Relaxed structures: amorphous SiO2/HfO2 with an oxide layer of 75% Cs and 25% Ba

Each slab has the added oxide between SiO2 below and HfO2 above. Learned potentials melted, quenched and relaxed it. DFT then relaxed only its middle, for up to 12 steps.

A slab (Ba2Cs6Hf24O101Si24), relaxed in r2SCAN:
157
Lattice="10.5 0 0 0 10.5 0 0 0 30" pbc="T T F"
O 1.528 5.65 5.185
O 10.086 7.745 5.284
O 4.692 8.739 5.325
O 2.846 0.21 5.433
O 2.357 2.89 5.386
O 7.409 8.107 5.372
O 0.362 1.265 5.46
O 3.949 4.829 5.809
O 2.122 8.178 5.804
Si 1.901 1.433 5.948
Si 2.369 4.428 5.939
Si 0.961 7.053 5.866
O 8.904 10.155 5.854
Si 8.849 8.543 6.005
Si 3.306 9.261 6.032
O 8.444 2.309 6.085
O 6.804 4.389 6.098
Si 5.981 8.136 6.136
Si 9.491 1.085 6.305
Si 5.364 5.053 6.579
O 5.612 6.641 6.619
Si 8.04 3.655 6.909
O 9.398 4.539 7.16
O 1.598 4.3 7.395
O 0.579 6.617 7.383
O 6.166 9.104 7.443
O 1.927 1.31 7.581
O 8.875 8.168 7.579
O 3.611 9.394 7.631
O 9.86 1.13 7.892
Si 0.256 5.11 7.898
O 5.057 4.369 8.01
O 7.438 3.297 8.386
Si 4.966 9.235 8.522
Si 0.757 1.27 8.697
Si 6.1 3.807 9.132
Si 8.647 8.396 9.12
O 10.486 5.278 9.504
O 7.399 7.424 9.497
O 4.686 7.92 9.496
O 8.285 9.892 9.509
O 0.836 10.427 9.61
O 5.32 10.401 9.571
O 0.988 2.523 9.7
O 9.945 7.844 9.917
O 5.311 2.813 10.108
O 6.699 4.924 10.13
O 8.644 1.816 10.625
Si 10.148 6.41 10.634
Si 7.178 6.346 10.651
Si 8.394 0.301 10.86
Si 4.636 7.66 11.106
Si 0.7 10.289 11.215
Si 5.434 10.405 11.197
Si 1.391 2.696 11.295
O 8.655 6.099 11.34
O 2.988 3.155 11.392
Si 4.501 2.614 11.507
O 5.96 6.821 11.607
O 3.264 6.998 11.603
O 6.976 0.007 11.678
O 4.404 1.014 11.72
O 1.622 9.077 11.705
O 9.649 10.115 11.723
O 0.719 6.584 11.806
O 1.33 1.135 11.892
O 4.801 9.077 11.872
O 0.496 3.657 12.143
Ba 8.502 3.518 12.318
Si 1.897 7.597 12.345
O 5.351 3.145 12.774
O 2.028 7.728 13.902
Cs 2.836 4.777 14.093
Ba 2.771 0.116 14.159
O 7.458 2.296 14.181
Si 5.862 2.403 14.267
O 5.153 0.974 14.586
Cs 7.598 10.05 14.891
O 2.508 2.332 15.229
O 5.269 3.365 15.401
Cs 4.284 7.895 16.109
Cs 10.235 2.456 16.289
Cs 10.379 7.629 16.336
Hf 3.962 2.145 16.524
O 3.164 0.162 16.709
Cs 6.523 5.068 17.354
O 3.759 3.716 17.682
O 8.71 3.721 18.328
O 4.902 1.319 18.37
O 4.291 6.471 18.421
O 8.738 6.52 18.38
O 1.087 9.147 18.42
O 8.183 9.158 18.364
O 1.127 3.88 18.52
O 1.211 6.385 18.51
O 4.808 9.21 18.492
O 1.071 1.129 18.561
O 8.212 1.107 18.562
Hf 2.865 10.314 18.728
Hf 2.846 5.104 18.887
Hf 10.006 5.052 19.049
Hf 6.497 10.325 18.981
Hf 9.899 10.325 19.038
O 6.383 3.562 19.876
Hf 8.181 2.617 19.974
Hf 8.17 7.614 19.995
Hf 4.759 7.655 20.015
Hf 1.208 2.495 20.079
Hf 4.763 2.503 20.079
Hf 1.211 7.753 20.069
O 2.946 8.827 20.143
O 3.04 3.634 20.28
O 6.514 8.908 20.329
O 2.977 1.078 20.385
O 6.472 6.448 20.444
O 9.917 8.863 20.351
O 6.412 1.096 20.541
O 9.956 1.119 20.545
O 9.971 3.639 20.515
O 2.902 6.34 20.562
O 9.982 6.371 20.594
O 1.206 2.263 22.182
O 4.707 2.262 22.184
O 8.21 2.265 22.183
O 1.21 7.512 22.181
O 4.708 7.512 22.179
O 8.208 7.514 22.181
O 1.212 4.986 22.378
O 4.71 4.985 22.378
O 8.21 4.987 22.377
O 1.214 10.237 22.379
O 4.71 10.236 22.379
O 8.21 10.237 22.378
Hf 2.963 0.851 22.669
Hf 6.46 0.851 22.668
Hf 9.962 0.851 22.666
Hf 2.961 6.1 22.666
Hf 6.46 6.101 22.665
Hf 9.961 6.101 22.664
Hf 1.211 3.514 23.767
Hf 4.711 3.515 23.768
Hf 8.211 3.515 23.767
Hf 1.212 8.764 23.766
Hf 4.71 8.763 23.766
Hf 8.209 8.765 23.765
O 2.958 2.223 24.138
O 6.46 2.222 24.138
O 9.961 2.219 24.139
O 2.962 7.472 24.135
O 6.459 7.471 24.136
O 9.959 7.469 24.136
O 2.961 4.663 24.195
O 6.461 4.663 24.193
O 9.961 4.66 24.189
O 2.961 9.912 24.197
O 6.46 9.912 24.194
O 9.961 9.909 24.189

A slab (Ba2Cs6Hf24O101Si24), relaxed in r2SCAN:
157
Lattice="10.5 0 0 0 10.5 0 0 0 30" pbc="T T F"
O 2.196 9.582 5.124
O 3.457 1.497 5.263
O 4.907 9.695 5.283
O 2.229 6.995 5.409
O 3.56 4.339 5.506
O 10.252 8.343 5.64
Si 3.481 10.419 5.694
Si 1.383 8.343 5.843
O 7.583 8.795 5.894
Si 3.714 2.834 6.193
Si 2.72 5.62 6.173
O 10.402 2.577 6.404
Si 6.082 9.27 6.359
O 9.355 0.16 6.479
O 1.267 4.969 6.494
Si 9.071 9.065 6.55
O 5.261 2.635 6.714
O 6.335 0.138 7.175
Si 0.986 3.529 7.168
O 5.471 8.047 7.223
Si 9.438 1.567 7.26
O 2.467 2.821 7.29
O 3.37 10.364 7.335
O 7.912 2.169 7.413
O 3.667 6.087 7.419
O 1.453 8.596 7.449
Si 6.341 1.71 7.53
O 9.073 8.654 8.139
Si 4.519 7.212 8.232
Si 2.511 9.425 8.353
O 0.241 3.894 8.541
O 10.253 1.353 8.654
O 9.43 6.233 8.88
O 3.45 8.221 8.943
O 7.847 4.115 8.967
O 6.149 1.914 9.114
Si 9.377 4.632 9.249
Si 9.045 7.686 9.39
O 1.829 10.361 9.46
O 5.297 6.783 9.605
Si 6.489 3.407 9.769
O 5.138 4.154 9.916
O 7.542 7.872 9.896
Si 0.61 0.867 9.953
Cs 2.482 5.354 10.379
O 10.107 8.012 10.541
O 1.194 2.164 10.738
Si 6.489 6.977 10.716
O 9.51 4.456 10.889
O 10.2 0.036 10.982
O 7.242 3.041 11.22
O 7.177 5.616 11.193
Cs 5.182 0.046 11.388
Si 8.072 4.36 11.691
Si 10.008 9.112 11.744
O 6.236 7.796 12.108
Si 1.632 2.257 12.34
O 8.527 9.163 12.377
O 2.977 1.41 12.568
O 0.696 8.701 12.733
O 1.768 3.866 12.779
Si 7.453 8.236 13.238
O 0.584 1.521 13.323
O 8.092 4.343 13.291
Cs 4.939 3.656 13.42
O 1.997 6.378 13.646
O 8.332 6.885 13.557
Si 1.388 4.89 14.046
O 10.3 5.065 14.115
Si 1.378 7.919 14.063
Si 8.759 5.511 14.301
O 2.606 8.968 14.323
Hf 1.978 0.426 14.408
O 6.886 8.993 14.483
Cs 8.861 1.988 15.066
O 0.332 7.759 15.216
O 3.044 1.81 15.287
O 1.926 4.24 15.424
O 0.749 0.267 15.842
O 8.201 5.342 15.765
Si 2.988 3.179 16.237
O 4.413 3.829 16.226
Cs 4.864 6.643 16.228
Ba 8.71 9.022 16.675
Cs 5.309 0.848 16.987
O 9.659 1.667 17.706
O 2.385 2.558 17.651
Ba 1.566 7.531 17.673
Hf 1.067 0.782 17.84
Hf 8.384 5.734 17.831
O 9.748 7.067 17.807
O 6.982 7.219 17.922
O 2.688 9.987 18.04
O 7.177 4.164 18.38
O 10.447 9.701 18.458
O 9.792 4.313 18.654
O 6.769 9.704 18.924
O 3.161 4.694 19.038
Hf 8.564 2.573 19.097
O 6.603 2.162 19.492
O 3.376 7.758 19.468
O 1.579 1.139 19.795
Hf 2.928 2.806 19.831
Hf 6.776 7.775 19.839
O 4.31 0.994 19.993
O 8.171 6.114 20.018
Hf 3.129 9.754 20.019
O 5.455 6.21 20.226
O 8.668 0.938 20.323
Hf 6.501 4.449 20.265
O 1.236 6.345 20.272
Hf 6.345 0.41 20.401
Hf 10.225 5.169 20.399
Hf 3.279 6.031 20.421
Hf 9.996 9.943 20.366
O 1.346 3.677 20.823
O 8.427 8.742 20.802
O 1.349 9.121 20.843
O 5.128 9.064 20.814
O 4.709 3.634 20.852
O 8.438 3.696 20.862
O 3.134 10.204 22.448
O 6.636 10.204 22.45
O 10.138 10.205 22.448
O 3.137 4.955 22.467
O 6.639 4.957 22.466
O 10.138 4.957 22.466
O 6.639 7.678 22.649
O 10.138 7.678 22.649
O 3.142 2.431 22.656
O 6.641 2.433 22.658
O 10.139 2.434 22.657
O 3.139 7.679 22.651
Hf 1.389 8.796 22.933
Hf 4.889 8.796 22.932
Hf 8.389 8.794 22.933
Hf 1.391 3.548 22.952
Hf 4.89 3.547 22.953
Hf 8.389 3.549 22.952
Hf 3.14 0.957 24.035
Hf 6.641 0.959 24.037
Hf 10.14 0.959 24.035
Hf 3.138 6.216 24.046
Hf 6.638 6.215 24.047
Hf 10.139 6.215 24.045
O 1.387 4.923 24.421
O 4.889 4.924 24.421
O 8.387 4.923 24.422
O 1.39 10.17 24.401
O 4.888 10.17 24.399
O 8.392 10.168 24.4
O 1.39 2.109 24.472
O 4.892 2.108 24.475
O 8.39 2.107 24.474
O 1.388 7.365 24.466
O 4.888 7.365 24.468
O 8.388 7.364 24.468

A slab (Ba2Cs6Hf24O101Si24), relaxed in r2SCAN:
157
Lattice="10.5 0 0 0 10.5 0 0 0 30" pbc="T T F"
O 2.8 1.732 5.029
O 3.78 4.45 5.122
O 2.109 9.531 5.261
O 5.702 6.305 5.377
O 2.849 6.98 5.454
Si 3.501 2.99 5.811
Si 4.111 5.93 5.773
O 8.087 7.658 5.847
Si 2.239 0.499 5.959
Si 1.842 8.138 6.103
O 8.111 5.045 6.25
Si 7.133 6.383 6.249
O 0.204 7.961 6.159
O 4.866 2.257 6.301
O 0.777 1.049 6.386
O 9.102 10.183 6.364
Si 9.228 8.556 6.617
O 8.94 2.442 6.674
Si 9.775 1.052 6.973
O 2.535 3.349 7.076
O 3.264 0.193 7.241
Si 8.142 3.76 7.275
O 4.159 5.885 7.396
O 6.579 3.515 7.553
O 2.259 8.384 7.672
Si 5.511 2.351 7.775
O 6.653 6.576 7.791
O 4.837 8.443 7.805
Si 3.508 9.333 8.135
Si 5.133 6.892 8.24
O 8.918 8.432 8.207
O 6.283 1.079 8.421
O 9.939 0.973 8.593
Si 2.794 3.078 8.645
O 4.367 2.756 8.844
O 8.663 4.085 8.786
O 2.019 1.873 9.387
O 2.528 4.454 9.411
Si 8.159 8.099 9.603
O 7.052 9.274 9.59
O 2.951 9.863 9.557
Si 6.71 0.311 9.843
O 4.721 6.769 9.8
O 2.129 7.183 9.925
O 7.314 6.756 10.019
Si 9.711 1.229 10.152
Si 9.487 4.271 10.195
Si 2.078 0.535 10.331
O 0.321 5.22 10.293
Si 1.88 5.61 10.312
O 8.118 0.94 10.462
O 9.929 2.77 10.64
O 5.441 0.34 10.84
O 0.482 0.36 10.763
Si 3.536 7.235 10.827
O 9.155 7.848 10.902
O 8.57 4.962 11.318
Si 8.106 6.57 11.464
O 2.971 5.829 11.612
O 3.947 8.558 11.636
O 2.963 0.609 11.673
Si 4.348 10.209 11.966
Cs 5.638 3.669 12.613
O 7.46 6.796 12.842
O 4.845 10.397 13.412
Cs 10.497 7.904 13.819
Cs 9.849 2.358 14.043
O 7.397 3.354 14.809
Cs 5.488 7.72 14.854
O 10.315 10.296 14.949
Cs 5.364 1.181 15.994
Si 7.334 4.135 16.175
O 5.944 5.054 16.326
O 8.573 5.257 16.347
Ba 1.862 0.42 16.375
Cs 1.529 4.834 16.526
Ba 8.777 10.327 16.666
O 3.585 9.182 16.792
O 10.471 2.144 17.103
O 10.216 7.295 17.096
O 7.541 7.702 17.056
O 3.307 2.453 17.195
O 3.902 6.474 17.175
Si 8.743 6.633 17.201
O 7.316 3.156 17.475
Si 5.071 5.486 17.621
Hf 3.486 8.208 18.378
O 4.671 4.264 18.61
O 1.55 9.118 18.629
O 5.829 6.307 18.832
O 8.71 6.296 18.849
O 5.48 9.036 18.79
O 8.769 1.066 18.992
O 1.863 1.156 19.023
Hf 0.118 2.289 18.998
O 1.926 6.621 19.017
O 8.906 8.903 19.034
O 5.418 1.495 19.116
Hf 3.474 2.531 19.111
Hf 0.208 7.75 19.194
Hf 7.078 7.927 19.246
O 1.539 3.761 19.3
Hf 7.287 2.454 19.364
O 9.192 3.567 19.694
O 3.556 9.238 20.307
O 6.895 4.038 20.541
Hf 2.044 5.293 20.524
Hf 1.853 10.311 20.515
Hf 5.287 10.409 20.455
Hf 5.205 5.186 20.551
Hf 8.656 5.217 20.583
Hf 8.897 10.286 20.596
O 3.63 3.947 20.78
O 0.175 9.074 20.808
O 7.06 9.284 20.761
O 0.067 1.192 20.947
O 0.054 6.216 20.854
O 3.578 1.176 20.978
O 7.18 1.25 21.037
O 3.686 6.499 20.985
O 7.106 6.584 20.973
O 1.853 0.058 22.648
O 5.351 0.059 22.648
O 8.851 0.06 22.647
O 1.852 5.31 22.647
O 5.352 5.309 22.649
O 8.851 5.311 22.651
O 1.852 2.586 22.843
O 5.353 2.587 22.845
O 8.852 2.587 22.844
O 1.852 7.836 22.845
O 5.354 7.836 22.845
O 8.853 7.838 22.841
Hf 0.101 1.474 23.13
Hf 3.602 1.473 23.132
Hf 7.101 1.475 23.132
Hf 0.102 6.724 23.133
Hf 3.602 6.724 23.133
Hf 7.103 6.723 23.132
Hf 1.852 4.059 24.231
Hf 5.352 4.061 24.233
Hf 8.852 4.06 24.233
Hf 1.853 9.31 24.232
Hf 5.354 9.309 24.232
Hf 8.853 9.309 24.23
O 0.1 0.104 24.603
O 3.602 0.104 24.605
O 7.101 0.104 24.605
O 0.105 5.354 24.605
O 3.598 5.354 24.605
O 7.099 5.356 24.607
O 0.101 2.913 24.655
O 3.602 2.913 24.657
O 7.103 2.915 24.657
O 0.101 8.163 24.657
O 3.603 8.164 24.657
O 7.105 8.163 24.657

A slab (Ba2Cs6Hf24O101Si24), relaxed in r2SCAN:
157
Lattice="10.5 0 0 0 10.5 0 0 0 31" pbc="T T F"
O 2.996 5.014 5.419
O 5.366 3.873 5.82
O 5.246 6.572 5.76
Si 4.455 5.193 6.122
O 0.257 4.085 6.383
O 7.318 8.254 6.354
Si 1.819 4.564 6.486
O 7.016 1.911 6.559
O 10.146 8.079 6.708
Si 5.887 7.631 6.845
O 3.101 0.407 6.94
O 2.465 3.141 7.008
Si 5.922 2.995 7.08
O 4.772 8.794 7.097
O 1.563 6.036 7.15
Si 8.675 8.676 7.192
O 8.685 10.321 7.241
O 2.119 8.527 7.526
Si 8.118 1.306 7.593
Si 0.922 7.451 7.589
Si 3.167 1.871 7.688
O 9.255 2.443 7.704
Si 3.418 9.474 7.673
O 4.739 2.2 7.836
Si 10.026 3.853 7.837
O 4.248 5.209 7.78
O 6.521 4.073 8.171
O 9.201 5.213 8.237
O 6.17 6.789 8.218
O 8.483 7.932 8.618
Si 5.619 5.339 8.69
O 7.323 1.287 9.007
O 0.644 3.569 8.991
O 2.486 1.594 9.143
Si 9.276 6.598 9.136
O 0.328 7.123 9.082
O 3.622 9.763 9.276
Si 2.961 0.442 10.202
O 8.957 3.118 10.222
O 5.355 5.458 10.284
Si 8.1 1.727 10.376
Si 0.048 3.444 10.522
O 8.648 6.26 10.553
O 9.193 0.596 10.84
Cs 6.536 9.227 11.032
O 4.062 1.114 11.174
O 1.911 10.166 11.151
O 0.15 4.891 11.285
O 0.608 2.238 11.437
Cs 2.284 6.946 11.357
O 7.08 1.901 11.571
Si 5.659 5.361 11.944
Si 9.269 5.585 11.913
Si 10.002 1.211 12.162
O 6.181 3.912 12.249
O 6.658 6.553 12.366
O 3.255 3.251 12.615
O 8.545 4.369 12.618
Si 3.778 1.744 12.652
Si 7.569 3.034 12.748
O 4.288 5.572 12.808
Si 1.768 10.085 12.834
O 0.212 0.063 13.025
O 9.253 6.772 12.999
O 9.014 2.049 13.083
O 2.659 0.838 13.399
O 5.118 1.541 13.511
O 2.153 8.743 13.503
Si 7.651 7.132 13.615
Si 3.493 4.438 13.749
O 7.439 8.684 13.658
O 7.143 2.98 14.341
O 2.212 4.967 14.463
Si 5.64 2.523 14.718
O 4.586 3.763 14.815
O 7.521 6.317 14.966
Cs 5.072 9.319 15.181
Cs 9.787 8.868 15.52
Ba 9.265 4.529 15.668
O 5.748 1.562 15.971
Cs 2.283 6.586 16.936
Ba 1.863 1.753 17.135
Cs 6.033 5.948 17.502
O 10.009 6.433 17.518
O 7.868 3.172 17.593
O 0.093 3.303 17.576
O 0.246 10.415 17.816
Hf 6.386 1.88 17.854
O 4.863 3.181 17.903
O 5.661 10.42 18.034
Hf 9.397 3.236 19.079
O 8.261 1.241 19.246
O 2.917 4.789 19.305
O 8.244 5.063 19.339
O 3.464 8.737 19.348
O 3.115 1.377 19.449
Hf 9.741 6.517 19.378
O 8.88 8.489 19.493
Hf 9.876 10.365 19.491
Hf 4.615 10.324 19.667
Hf 4.185 3.311 19.754
O 5.689 1.77 19.966
O 0.207 1.808 20.069
O 0.107 4.673 20.144
O 1.053 7.05 20.177
O 6.359 6.939 20.426
O 0.913 9.922 20.749
O 5.492 4.288 20.775
Hf 1.895 5.171 20.915
Hf 2.342 8.412 20.932
O 6.152 9.937 20.91
Hf 7.186 5.166 21.039
Hf 7.486 8.396 21.022
Hf 1.864 1.275 21.056
Hf 7.312 1.317 21.07
O 2.808 3.186 21.438
O 8.216 3.159 21.365
O 3.328 10.277 21.546
O 8.628 10.289 21.517
O 3.175 6.678 21.583
O 8.66 6.702 21.558
O 2.04 1.473 23.171
O 7.291 1.474 23.16
O 2.041 4.952 23.169
O 7.292 4.951 23.161
O 2.054 8.462 23.166
O 7.305 8.462 23.156
O 4.569 1.464 23.366
O 9.821 1.464 23.366
O 4.57 4.957 23.365
O 9.822 4.957 23.367
O 4.58 8.461 23.354
O 9.832 8.46 23.357
Hf 8.705 3.21 23.65
Hf 3.465 6.71 23.648
Hf 8.717 6.708 23.643
Hf 3.465 10.211 23.649
Hf 8.717 10.211 23.642
Hf 3.453 3.211 23.657
Hf 6.048 1.462 24.749
Hf 6.048 4.957 24.749
Hf 6.054 8.46 24.741
Hf 0.795 1.462 24.757
Hf 0.796 4.957 24.756
Hf 0.803 8.459 24.75
O 2.091 3.213 25.138
O 7.342 3.212 25.129
O 2.099 6.709 25.12
O 7.349 6.709 25.112
O 2.099 10.213 25.122
O 7.35 10.213 25.11
O 4.9 3.212 25.178
O 10.147 3.21 25.18
O 4.91 6.715 25.17
O 10.158 6.713 25.174
O 4.911 10.208 25.172
O 10.157 10.207 25.173

A slab (Ba2Cs6Hf24O101Si24), relaxed in r2SCAN:
157
Lattice="10.5 0 0 0 10.5 0 0 0 30" pbc="T T F"
O 10.183 8.895 5.024
O 0.717 1.18 5.248
O 9.416 6.224 5.296
O 10.373 3.712 5.373
O 7.665 4.291 5.645
O 4.187 0.811 5.742
Si 0.645 10.102 5.72
O 5.076 3.48 5.787
Si 9.2 7.764 5.79
O 7.568 8.087 5.844
O 2.51 2.918 5.924
Si 9.216 4.729 5.949
O 2.205 9.547 5.875
Si 0.905 2.618 6.05
O 4.89 8.663 6.197
Si 3.995 2.358 6.316
Si 6.223 4.49 6.393
O 5.842 6.102 6.355
Si 3.746 9.859 6.416
Si 6.169 7.696 6.653
O 10.27 10.38 7.053
O 9.73 7.758 7.325
O 9.373 4.705 7.579
O 0.59 2.769 7.67
O 4.166 2.169 7.937
O 6.368 3.982 7.921
O 3.679 10.112 8.036
Si 9.988 9.17 8.067
O 6.127 0.39 8.218
O 6.428 7.874 8.277
Si 10.389 3.931 8.592
Si 4.596 0.791 8.699
O 0.977 9.071 8.687
O 8.571 9.499 8.744
Si 7.249 10.286 9.221
Si 6.238 4.517 9.438
O 0.882 4.916 9.355
O 6.869 5.938 9.658
O 7.976 1.098 9.808
O 9.582 3.186 9.781
Si 6.607 7.625 9.964
O 4.729 4.466 10.063
Si 1.344 8.565 10.209
O 6.478 9.343 10.242
O 4.548 1.111 10.27
O 1.892 7.043 10.324
O 7.032 3.437 10.389
Si 8.311 2.477 10.468
Si 1.346 5.59 10.759
O 8.067 7.592 10.842
O 2.448 9.519 10.904
O 5.325 7.354 10.995
O 10.449 8.717 11.005
Cs 1.284 1.694 11.102
O 2.444 4.533 11.333
Si 4.049 4.386 11.525
Si 4.893 1.359 11.836
Si 9.025 8.481 11.751
O 0.214 5.71 11.911
O 8.751 2.127 12.011
O 4.374 2.896 12.16
O 8.504 9.953 12.175
O 6.405 1.171 12.364
Si 4.881 7.203 12.535
Si 2.884 9.582 12.513
O 4.037 0.265 12.645
O 4.449 5.551 12.582
Cs 7.489 5.085 12.661
Si 7.976 0.863 12.805
O 3.564 8.147 12.849
O 9.35 7.627 13.112
Si 10.434 6.372 13.426
O 1.678 10.109 13.38
O 5.908 7.402 13.726
O 1.142 7.043 14.198
O 8.245 0.868 14.353
O 9.697 5.309 14.38
Ba 0.015 9.375 15.074
Cs 0.079 2.598 15.16
Cs 5.751 10.159 15.375
Cs 3.576 6.324 15.612
Cs 7.26 6.25 16.048
Ba 0.374 6.181 16.61
O 1.782 3.97 16.917
O 1.678 8.427 16.878
O 9.063 8.208 16.966
O 10.422 2.231 18.595
O 3.686 2.338 18.661
O 7.093 2.295 18.718
Hf 1.91 3.508 18.749
O 3.747 4.827 18.741
O 7.09 4.771 18.727
O 6.879 7.532 18.671
O 3.762 7.569 18.665
Hf 8.657 8.809 18.749
Hf 2.029 8.877 18.695
O 6.97 10.049 18.674
O 3.72 10.098 18.694
O 10.381 4.794 18.759
O 0.071 9.811 18.784
Hf 8.815 3.384 19.19
Hf 5.356 3.455 19.181
Hf 5.326 8.73 19.242
O 1.566 7.197 19.786
O 8.998 7.213 19.997
Hf 0.095 0.803 20.191
Hf 3.534 0.939 20.239
Hf 7.08 6.15 20.203
Hf 3.555 6.155 20.179
Hf 7.095 0.867 20.266
O 1.787 1.987 20.305
Hf 0.074 5.983 20.335
O 5.338 2.032 20.578
O 8.843 2.01 20.607
O 1.861 4.785 20.647
O 5.319 7.265 20.634
O 5.367 4.766 20.722
O 1.895 10 20.676
O 8.752 10.002 20.671
O 8.774 4.746 20.764
O 5.356 10.027 20.768
O 0.085 0.668 22.382
O 3.579 0.666 22.38
O 7.079 0.664 22.381
O 0.09 5.918 22.38
O 3.578 5.916 22.379
O 7.082 5.912 22.377
O 0.079 3.389 22.573
O 3.576 3.388 22.577
O 7.078 3.386 22.574
O 0.081 8.639 22.579
O 3.58 8.639 22.58
O 7.079 8.636 22.574
Hf 1.828 4.505 22.863
Hf 5.327 4.501 22.859
Hf 8.828 4.501 22.861
Hf 1.83 9.754 22.866
Hf 5.329 9.752 22.865
Hf 8.829 9.751 22.866
Hf 0.079 1.918 23.966
Hf 3.575 1.916 23.966
Hf 7.076 1.914 23.965
Hf 0.082 7.167 23.968
Hf 3.58 7.165 23.966
Hf 7.079 7.162 23.963
O 1.829 0.624 24.339
O 5.327 0.619 24.339
O 8.825 0.619 24.337
O 1.829 5.872 24.339
O 5.33 5.867 24.332
O 8.83 5.869 24.332
O 1.825 3.066 24.392
O 5.327 3.06 24.387
O 8.827 3.062 24.388
O 1.831 8.314 24.396
O 5.331 8.309 24.39
O 8.828 8.311 24.391

A slab (Ba2Cs6Hf24O101Si24), relaxed in r2SCAN:
157
Lattice="10.5 0 0 0 10.5 0 0 0 30" pbc="T T F"
O 1.71 0.561 5.071
O 2.025 3.406 5.198
O 8.828 3.955 5.51
O 2.77 6.049 5.461
O 9.518 6.581 5.451
O 10.242 9.147 5.545
O 4.935 7.755 5.574
O 2.35 8.626 5.579
Si 1.447 2 5.792
O 10.325 1.927 5.915
Si 1.227 9.735 5.914
O 7.623 1.511 6.019
Si 3.375 7.465 6.029
O 7.717 8.217 6.125
Si 2.111 4.739 6.175
Si 9.323 7.994 6.233
Si 8.882 2.516 6.287
Si 9.522 5.212 6.293
Si 6.15 8.318 6.545
O 5.924 9.937 6.638
O 0.576 4.932 6.673
Si 6.875 0.625 7.186
O 2.175 1.933 7.249
O 3.033 4.495 7.47
O 1.116 10.161 7.504
O 8.635 5.38 7.661
O 3.365 7.484 7.654
O 9.944 7.774 7.739
O 8.842 2.826 7.884
O 5.944 7.46 7.925
O 8.086 10.448 8.031
O 5.98 1.523 8.178
Si 1.67 0.915 8.401
Si 8.258 4.146 8.636
Si 4.543 7.228 8.744
O 6.67 3.954 8.859
Si 3.349 4.448 9.018
O 0.778 1.928 9.326
Si 5.783 2.655 9.306
O 4.271 3.17 9.327
O 4.251 5.768 9.397
Si 10.215 7.972 9.358
O 2.659 0.278 9.501
Si 8.559 10.419 9.582
O 9.91 9.552 9.674
O 1.944 4.257 9.786
O 4.529 8.325 9.901
O 1.179 7.529 9.955
O 8.858 4.065 10.127
O 8.839 1.363 10.253
O 9.131 7.171 10.298
O 7.303 9.733 10.366
Si 1.39 2.914 10.489
O 6.15 2.159 10.801
Si 9.147 2.748 11.036
Si 2.586 0.573 11.145
O 2.638 2.228 11.266
Si 4.234 8.867 11.385
O 0.16 3.019 11.55
Si 1.619 7.163 11.555
O 4.065 10.464 11.56
Cs 5.816 5.548 11.874
Si 7.042 9.421 11.931
O 1.419 0.055 12.027
O 2.058 5.731 12
Si 9.203 7.199 11.956
O 2.939 8.124 11.966
O 5.65 8.587 12.183
O 8.188 2.642 12.344
Si 6.65 1.956 12.357
O 0.238 7.652 12.368
O 8.267 8.512 12.46
O 8.682 5.884 12.625
O 6.928 0.357 12.699
O 5.848 2.744 13.46
Cs 2.824 3.888 13.848
Cs 10.162 10.097 13.979
Ba 7.915 4.386 14.482
Cs 4.115 9.862 14.994
O 6.933 6.503 15.289
Cs 0.623 6.881 15.992
Ba 0.607 1.939 16.598
O 8.872 3.56 16.609
O 1.662 9.692 16.64
O 1.566 4.215 16.714
Hf 7.061 7.341 16.957
O 5.52 8.523 17.167
O 8.606 8.548 17.205
Cs 5.254 3.487 17.281
O 2.694 2.442 18.34
O 7.336 5.776 18.282
Hf 8.867 4.174 18.427
Hf 1.827 9.612 18.546
O 3.649 0.161 18.552
O 10.497 0.336 18.59
O 3.492 5.326 18.614
O 10.438 5.58 18.55
Hf 1.793 4.226 18.659
O 7.008 10.326 18.828
O 10.467 3.014 18.889
Hf 5.092 9.348 18.966
Hf 8.963 9.451 18.978
O 3.2 8.204 19.178
O 0.333 8.344 19.224
O 7.823 2.791 19.354
O 5.213 2.447 19.933
O 5.564 7.669 19.94
Hf 3.438 1.626 20.092
Hf 3.705 6.49 20.135
O 8.501 7.832 20.105
Hf 6.851 1.34 20.232
Hf 10.369 6.662 20.195
Hf 0.236 1.562 20.275
Hf 7.018 6.34 20.268
O 1.763 0.181 20.551
O 1.824 2.817 20.641
O 1.739 5.748 20.579
O 8.858 0.333 20.665
O 5.332 5.306 20.742
O 8.795 5.276 20.655
O 5.201 10.498 20.727
O 0.016 1.312 22.334
O 3.522 1.308 22.34
O 7.022 1.315 22.345
O 0.021 6.558 22.33
O 3.531 6.556 22.335
O 7.037 6.563 22.339
O 0.026 4.029 22.531
O 3.527 4.029 22.535
O 7.026 4.035 22.542
O 0.024 9.284 22.524
O 3.529 9.281 22.527
O 7.027 9.285 22.534
Hf 1.776 5.142 22.817
Hf 5.277 5.147 22.824
Hf 8.779 5.151 22.821
Hf 1.775 10.396 22.813
Hf 5.277 10.399 22.825
Hf 8.775 10.403 22.819
Hf 0.022 2.559 23.923
Hf 3.523 2.558 23.927
Hf 7.024 2.565 23.931
Hf 0.027 7.811 23.913
Hf 3.528 7.81 23.918
Hf 7.032 7.813 23.923
O 1.767 1.262 24.288
O 5.27 1.265 24.301
O 8.775 1.27 24.297
O 1.776 6.515 24.283
O 5.282 6.515 24.294
O 8.787 6.519 24.296
O 1.778 8.956 24.338
O 5.277 8.956 24.347
O 8.78 8.963 24.345
O 1.774 3.706 24.351
O 5.271 3.708 24.355
O 8.776 3.713 24.352
